Relaxed point defects in HfC2N4 (Pbcn)

Each is one defect in a periodic cell, named by the atoms that it adds and removes. Nearby atoms may have rearranged, and its site needn't be the most stable one. Unless it was free, the lattice is the bulk crystal's, which may come from another functional.

Hf in place of one N atom (C16Hf9N31, charge +5), loosely relaxed in r2SCAN:
56
Lattice="0 -8.2534 -5.9465 0 8.2534 -5.9465 9.2236 0 -5.9465" pbc="T T T"
Hf 9.145 0.823 -16.699
C 7.239 -1.152 -15.523
N 8.281 -0.48 -15.214
N 8.129 2.642 -15.102
Hf 9.164 -1.003 -13.281
Hf 9.186 3.261 -13.29
N 8.028 5.12 -12.96
N 6.048 1.826 -12.757
N 7.779 -2.277 -12.629
C 7.146 1.395 -12.627
C 6.852 4.99 -12.594
N 8.375 1.051 -12.495
C 6.804 -2.948 -12.424
N 5.79 -3.626 -12.184
N 1.064 -0.729 -11.642
N 3.447 3.508 -11.45
C 2.137 -1.313 -11.303
C 2.402 2.864 -11.215
N 3.137 -1.881 -11.008
N 1.399 2.223 -11.009
Hf 4.663 5.17 -10.385
Hf 4.599 -3.247 -10.345
N 7.781 2.294 -9.877
N 6.012 -1.807 -9.842
N 6.258 6.475 -9.847
C 7.046 -1.258 -9.619
C 6.789 2.905 -9.596
N 8.149 -0.703 -9.361
N 5.753 3.534 -9.277
C 6.96 -5.195 -9.216
N 5.802 -4.784 -9.199
N 3.444 -3.549 -8.533
N 3.556 4.842 -8.486
C 2.444 -2.841 -8.27
C 2.385 4.996 -8.198
N 1.488 -2.15 -8.052
N 2.992 2.021 -8.115
C 1.825 2.108 -8.131
N 3.141 -6.593 -7.979
N 1.191 5.07 -7.872
Hf 4.445 -5.109 -7.372
Hf 4.767 3.191 -7.439
N 5.99 1.583 -6.985
C 6.967 0.943 -6.768
N 8.015 0.297 -6.473
N 5.701 -3.473 -6.317
N 1.169 -0.488 -5.644
N 3.452 3.434 -5.591
N 1.1 2.723 -5.484
C 2.284 3.087 -5.485
C 2.204 -1.122 -5.306
N 3.186 -1.726 -4.991
Hf 0.037 0.923 -4.421
N 1.202 0.298 -2.667
C 2.207 0.978 -2.318
Hf 0.023 -1.208 -1.622

Hf in place of one N atom (C16Hf9N31, charge -1), loosely relaxed in r2SCAN:
56
Lattice="0 -8.2534 -5.9465 0 8.2534 -5.9465 9.2236 0 -5.9465" pbc="T T T"
C 7.116 -1.275 -15.448
N 8.14 -0.592 -15.211
N 8.351 2.681 -14.971
N 7.961 -2.248 -12.826
N 6.059 1.724 -12.809
C 6.955 -2.87 -12.558
C 7.155 1.287 -12.637
N 8.333 0.879 -12.446
N 5.93 -3.49 -12.268
N 5.761 4.716 -12.164
N 1.163 -0.589 -11.56
C 2.211 -1.248 -11.313
N 3.2 -1.886 -11.104
Hf 4.686 -3.348 -10.61
Hf 0.138 0.87 -10.311
Hf 4.592 4.986 -10.299
N 6.048 -1.807 -9.87
N 7.632 2.295 -9.854
N 6.137 6.317 -9.713
C 7.046 -1.209 -9.6
C 6.556 2.753 -9.56
N 8.098 -0.583 -9.293
N 5.449 3.247 -9.271
N 6.032 -4.756 -9.225
C 7.201 -5.149 -9.148
N 3.685 -3.517 -8.611
C 1.477 0.73 -8.615
N 3.324 4.667 -8.548
C 2.18 -6.964 -8.257
C 2.636 -2.924 -8.295
C 2.299 5.328 -8.26
N 2.56 1.513 -8.212
N 3.222 -6.433 -7.999
N 1.629 -2.35 -7.996
N 1.299 5.941 -8.001
Hf 4.004 2.757 -7.551
Hf 0.219 -0.916 -7.485
Hf 4.664 -5.019 -7.43
Hf 9.127 -0.783 -7.415
Hf 0.777 2.341 -7.448
N 5.736 1.554 -6.855
N 7.772 -2.278 -6.813
C 6.832 1.152 -6.564
C 6.784 -2.892 -6.528
N 7.984 0.72 -6.249
C 2.258 3.022 -5.92
N 3.494 -4.697 -5.652
N 3.468 3.435 -5.567
N 1.164 -0.588 -5.529
C 2.417 -5.275 -5.363
N 1.262 2.413 -5.286
C 2.207 -1.186 -5.193
N 1.386 -5.824 -5.11
N 3.215 -1.767 -4.888
Hf 0.001 1.048 -4.459
N 1.098 0.734 -2.594

Hf in place of one N atom (C16Hf9N31, charge -3), loosely relaxed in r2SCAN:
56
Lattice="0 -8.2534 -5.9465 0 8.2534 -5.9465 9.2236 0 -5.9465" pbc="T T T"
C 7.113 -1.311 -15.436
N 8.288 2.658 -15.26
N 8.125 -0.615 -15.201
N 7.929 -2.323 -12.854
N 6.325 2.016 -12.805
C 7.602 1.908 -12.697
C 6.898 -2.904 -12.583
N 8.363 0.78 -12.38
N 5.849 -3.486 -12.29
N 3.546 3.489 -11.599
N 1.136 -0.62 -11.542
C 2.451 2.912 -11.367
C 2.195 -1.241 -11.287
N 3.206 -1.844 -11.072
Hf 4.606 -3.375 -10.603
Hf 4.593 4.917 -10.319
Hf 0.144 0.889 -10.238
N 6.034 -1.86 -9.867
N 7.671 2.257 -9.699
N 6.142 6.265 -9.697
C 7.033 -1.263 -9.591
C 6.59 2.728 -9.474
C 7.128 -5.193 -9.371
N 5.954 -4.811 -9.377
N 8.084 -0.644 -9.277
N 5.472 3.231 -9.24
N 3.654 -3.515 -8.609
C 1.464 0.916 -8.627
N 3.288 4.608 -8.585
C 2.63 -2.892 -8.264
C 2.272 5.274 -8.285
N 2.577 1.553 -8.112
N 3.303 -6.53 -8.038
N 1.282 5.894 -8.008
N 1.636 -2.287 -7.947
Hf 4.024 2.747 -7.52
Hf 4.793 -5.114 -7.426
Hf 0.135 -0.883 -7.396
Hf 9.139 -0.775 -7.411
Hf 0.499 2.402 -7.351
N 7.805 -2.295 -6.794
N 5.714 1.548 -6.806
C 6.823 1.138 -6.564
C 6.783 -2.863 -6.526
N 7.971 0.7 -6.299
N 5.72 -3.442 -6.244
C 2.079 3.108 -5.898
N 3.336 3.509 -5.63
N 1.203 -0.613 -5.497
N 1.407 -5.885 -5.232
C 2.241 -1.214 -5.168
N 1.224 2.43 -5.16
N 3.25 -1.792 -4.864
Hf 0.002 1.003 -4.468
N 1.15 0.655 -2.578
C 2.247 1.206 -2.323

Hf in place of one N atom (C16Hf9N31, charge +2, atomic moments summing to 0.6 μB), loosely relaxed in r2SCAN:
56
Lattice="0 -8.2534 -5.9465 0 8.2534 -5.9465 9.2236 0 -5.9465" pbc="T T T"
Hf 9.093 0.742 -16.329
C 6.959 -1.194 -15.382
N 8.039 -0.582 -15.132
N 6.031 1.75 -12.747
C 7.026 1.134 -12.494
N 5.917 -3.509 -12.241
C 7.083 -3.125 -12.215
N 8.074 0.499 -12.214
N 8.262 -2.74 -12.13
N 1.13 -0.587 -11.57
C 2.18 -1.212 -11.267
N 3.178 -1.819 -11.016
Hf 4.602 -3.212 -10.415
Hf 4.569 5.073 -10.378
N 8.181 -5.459 -9.964
N 7.84 2.392 -9.863
N 6.022 -1.811 -9.812
C 7.018 -5.159 -9.592
C 7.015 -1.197 -9.553
C 6.831 2.98 -9.596
N 5.95 6.476 -9.633
N 5.901 -4.814 -9.258
N 8.078 -0.6 -9.27
N 5.771 3.571 -9.311
C 2.056 4.833 -9.006
N 3.32 4.625 -8.697
N 3.543 -3.567 -8.586
N 1.102 0.578 -8.611
C 2.488 -2.962 -8.277
C 2.169 1.179 -8.307
N 1.482 -2.374 -7.994
N 3.174 1.751 -8.021
N 3.168 -6.531 -7.941
Hf 4.545 3.245 -7.562
Hf 9.213 -1.048 -7.508
Hf 0.074 -0.957 -7.365
Hf 4.552 -5.109 -7.333
N 7.78 -2.421 -6.877
N 6.064 1.83 -6.947
C 7.037 1.209 -6.651
C 6.761 -2.983 -6.573
N 5.701 -3.557 -6.253
N 8.077 0.566 -6.304
N 3.255 -4.632 -5.619
N 1.176 -0.592 -5.604
N 3.582 3.492 -5.605
C 2.068 -4.5 -5.265
C 2.31 -1.071 -5.339
C 2.523 2.899 -5.288
N 3.362 -1.569 -5.085
N 1.514 2.327 -4.994
Hf 0.282 -3.731 -4.485
Hf 0.019 0.963 -4.446
N 1.007 -2.732 -2.726
N 1.162 0.475 -2.638
C 2.189 1.107 -2.305

Hf in place of one N atom (C16Hf9N31, charge +4, atomic moments summing to 0.7 μB), loosely relaxed in r2SCAN:
56
Lattice="0 -8.2534 -5.9465 0 8.2534 -5.9465 9.2236 0 -5.9465" pbc="T T T"
Hf 9.153 0.881 -16.614
C 7.231 -1.171 -15.526
N 8.268 -0.507 -15.202
N 8.132 2.581 -15.193
Hf 9.166 -0.987 -13.279
N 8.037 5.187 -12.983
N 5.994 1.764 -12.761
N 7.752 -2.265 -12.663
C 7.1 1.35 -12.601
C 6.881 4.989 -12.608
C 6.773 -2.934 -12.455
N 8.303 0.961 -12.435
N 5.758 -3.606 -12.213
N 1.076 -0.694 -11.593
N 3.466 3.52 -11.471
C 2.143 -1.294 -11.278
C 2.414 2.892 -11.232
N 3.144 -1.877 -11.003
N 1.404 2.268 -11.026
Hf 4.597 -3.252 -10.365
Hf 4.674 5.144 -10.404
N 6.253 6.459 -9.866
N 6.016 -1.827 -9.832
N 7.787 2.292 -9.834
C 7.043 -1.269 -9.595
C 6.786 2.897 -9.579
C 6.966 -5.241 -9.261
N 8.132 -0.699 -9.324
N 5.74 3.517 -9.284
N 5.817 -4.809 -9.218
N 3.468 -3.538 -8.538
N 3.551 4.836 -8.519
C 2.466 -2.834 -8.269
C 1.829 2.07 -8.167
C 2.39 5.049 -8.219
N 3.015 1.987 -8.117
N 3.127 -6.558 -7.993
N 1.507 -2.148 -8.045
N 1.21 5.2 -7.878
Hf 4.714 3.161 -7.467
Hf 4.481 -5.121 -7.381
Hf 0.061 3.224 -7.418
N 6.002 1.622 -6.939
C 6.983 0.994 -6.702
N 8.031 0.356 -6.395
N 5.736 -3.525 -6.317
N 1.168 -0.508 -5.622
N 3.436 3.423 -5.593
N 1.09 2.689 -5.498
C 2.27 3.064 -5.498
C 2.213 -1.132 -5.304
N 3.205 -1.731 -5.009
Hf 0.009 0.909 -4.422
N 1.183 0.331 -2.654
C 2.187 1.013 -2.319
Hf 0.02 -1.191 -1.569

Hf in place of one N atom (C16Hf9N31, charge -2, atomic moments summing to 0.7 μB), loosely relaxed in r2SCAN:
56
Lattice="0 -8.2534 -5.9465 0 8.2534 -5.9465 9.2236 0 -5.9465" pbc="T T T"
C 7.09 -1.313 -15.447
N 8.102 -0.617 -15.219
N 8.318 2.615 -14.956
N 7.973 -2.208 -12.839
N 6.033 1.736 -12.795
C 6.972 -2.83 -12.564
C 7.118 1.276 -12.612
N 8.287 0.851 -12.415
N 5.947 -3.455 -12.257
N 5.764 4.708 -12.164
N 1.158 -0.627 -11.572
C 2.214 -1.263 -11.318
N 3.217 -1.884 -11.107
Hf 4.708 -3.334 -10.608
Hf 4.561 4.954 -10.303
Hf 0.15 0.842 -10.243
N 6.044 -1.79 -9.85
N 7.626 2.288 -9.845
N 6.119 6.261 -9.698
C 7.051 -1.201 -9.59
C 6.545 2.737 -9.552
N 8.107 -0.586 -9.291
N 5.435 3.218 -9.262
N 6.024 -4.758 -9.238
C 7.184 -5.189 -9.148
C 1.594 0.805 -8.813
N 3.701 -3.484 -8.6
N 3.311 4.633 -8.539
C 2.185 -6.956 -8.272
C 2.665 -2.866 -8.282
C 2.296 5.32 -8.267
N 2.617 1.471 -8.185
N 3.235 -6.429 -8.036
N 1.67 -2.27 -7.987
N 1.32 5.972 -8.025
Hf 0.222 -0.835 -7.5
Hf 4.025 2.753 -7.506
Hf 4.66 -5.008 -7.435
Hf 9.135 -0.77 -7.395
Hf 0.818 2.259 -7.412
N 7.773 -2.282 -6.81
N 5.722 1.56 -6.833
C 6.828 1.148 -6.578
C 6.786 -2.898 -6.525
N 7.976 0.711 -6.308
C 2.281 3.005 -5.883
N 3.466 -4.694 -5.682
N 1.163 -0.6 -5.497
N 3.484 3.441 -5.531
C 2.357 -5.253 -5.429
N 1.314 -5.782 -5.212
C 2.199 -1.2 -5.165
N 1.262 2.453 -5.237
N 3.216 -1.782 -4.872
Hf 0.004 1.047 -4.461
N 1.098 0.746 -2.588

Hf in place of one N atom (C16Hf9N31, charge -4, atomic moments summing to 0.6 μB), loosely relaxed in r2SCAN:
56
Lattice="0 -8.2534 -5.9465 0 8.2534 -5.9465 9.2236 0 -5.9465" pbc="T T T"
C 7.094 -1.336 -15.442
N 8.26 2.627 -15.284
N 8.105 -0.637 -15.228
N 7.927 -2.327 -12.867
N 6.319 2.014 -12.829
C 7.594 1.899 -12.698
C 6.903 -2.912 -12.591
N 8.314 0.751 -12.366
N 5.856 -3.5 -12.284
N 3.551 3.471 -11.612
N 1.13 -0.631 -11.538
C 2.198 -1.237 -11.283
N 3.221 -1.822 -11.071
Hf 4.605 -3.385 -10.6
Hf 4.581 4.898 -10.326
Hf 0.164 0.877 -10.19
N 6.035 -1.843 -9.867
N 7.677 2.256 -9.691
N 6.118 6.239 -9.678
C 7.037 -1.255 -9.587
C 6.595 2.727 -9.458
C 7.111 -5.208 -9.389
N 5.94 -4.799 -9.384
N 8.09 -0.641 -9.27
N 5.477 3.23 -9.218
C 1.543 0.936 -8.675
N 3.648 -3.506 -8.596
N 3.29 4.611 -8.575
C 2.62 -2.883 -8.266
C 2.281 5.295 -8.284
N 3.316 -6.525 -8.059
N 2.627 1.559 -8.114
N 1.623 -2.276 -7.964
N 1.306 5.944 -8.028
Hf 4.034 2.778 -7.47
Hf 4.8 -5.108 -7.437
Hf 0.123 -0.834 -7.423
Hf 9.144 -0.753 -7.398
Hf 0.536 2.327 -7.316
N 7.798 -2.259 -6.779
N 5.708 1.566 -6.77
C 6.789 -2.856 -6.519
C 6.823 1.156 -6.543
N 7.972 0.72 -6.297
N 5.733 -3.452 -6.245
C 2.047 3.162 -5.89
N 3.316 3.546 -5.6
N 1.186 -0.665 -5.489
C 2.443 -5.344 -5.445
N 1.392 -5.874 -5.262
C 2.225 -1.257 -5.172
N 1.241 2.392 -5.168
N 3.249 -1.827 -4.882
Hf 0.007 0.988 -4.488
N 1.155 0.669 -2.575
C 2.255 1.214 -2.333

C in place of one N atom (C17Hf8N31, charge -1), loosely relaxed in r2SCAN:
56
Lattice="0 -8.2534 -5.9465 0 8.2534 -5.9465 9.2236 0 -5.9465" pbc="T T T"
N 8.076 -0.631 -15.256
N 7.747 -2.323 -12.897
N 6.024 1.765 -12.816
C 6.74 -2.875 -12.574
C 7.035 1.187 -12.535
N 5.685 -3.45 -12.227
N 8.08 0.592 -12.222
N 3.505 3.511 -11.551
N 1.115 -0.624 -11.532
C 2.424 2.939 -11.285
C 2.167 -1.206 -11.207
N 1.391 2.384 -11.061
N 3.181 -1.774 -10.923
Hf 4.614 -3.198 -10.392
Hf 0.039 0.925 -10.355
Hf 9.215 0.916 -10.408
Hf 4.6 5.049 -10.413
N 7.786 -5.908 -9.864
N 7.81 2.352 -9.861
N 5.997 6.494 -9.907
N 6.024 -1.774 -9.815
C 6.776 -5.336 -9.588
C 7.044 -1.204 -9.559
C 6.797 2.934 -9.592
C 7.02 7.048 -9.619
N 5.719 -4.744 -9.276
N 8.105 -0.618 -9.269
N 5.748 3.533 -9.293
N 3.518 4.779 -8.553
N 3.487 -3.529 -8.544
C 1.146 0.627 -8.545
C 2.418 -2.963 -8.229
C 2.25 1.232 -8.248
C 2.455 5.35 -8.247
N 3.192 -6.494 -7.999
N 3.282 1.824 -7.984
N 1.431 5.906 -7.97
N 1.393 -2.421 -7.943
Hf 0.024 -0.895 -7.471
Hf 4.613 -5.057 -7.443
Hf 9.222 -0.927 -7.411
Hf 4.628 3.201 -7.428
N 7.806 -2.374 -6.887
N 6.1 1.851 -6.859
C 6.787 -2.94 -6.617
C 7.09 1.227 -6.609
N 5.728 -3.524 -6.318
N 8.118 0.59 -6.322
N 1.069 -0.661 -5.555
N 3.497 3.511 -5.56
C 2.132 -1.242 -5.271
C 2.45 2.901 -5.273
N 3.155 -1.808 -5.015
N 1.439 2.316 -5.006
N 1.113 0.608 -2.613
C 2.172 1.193 -2.317
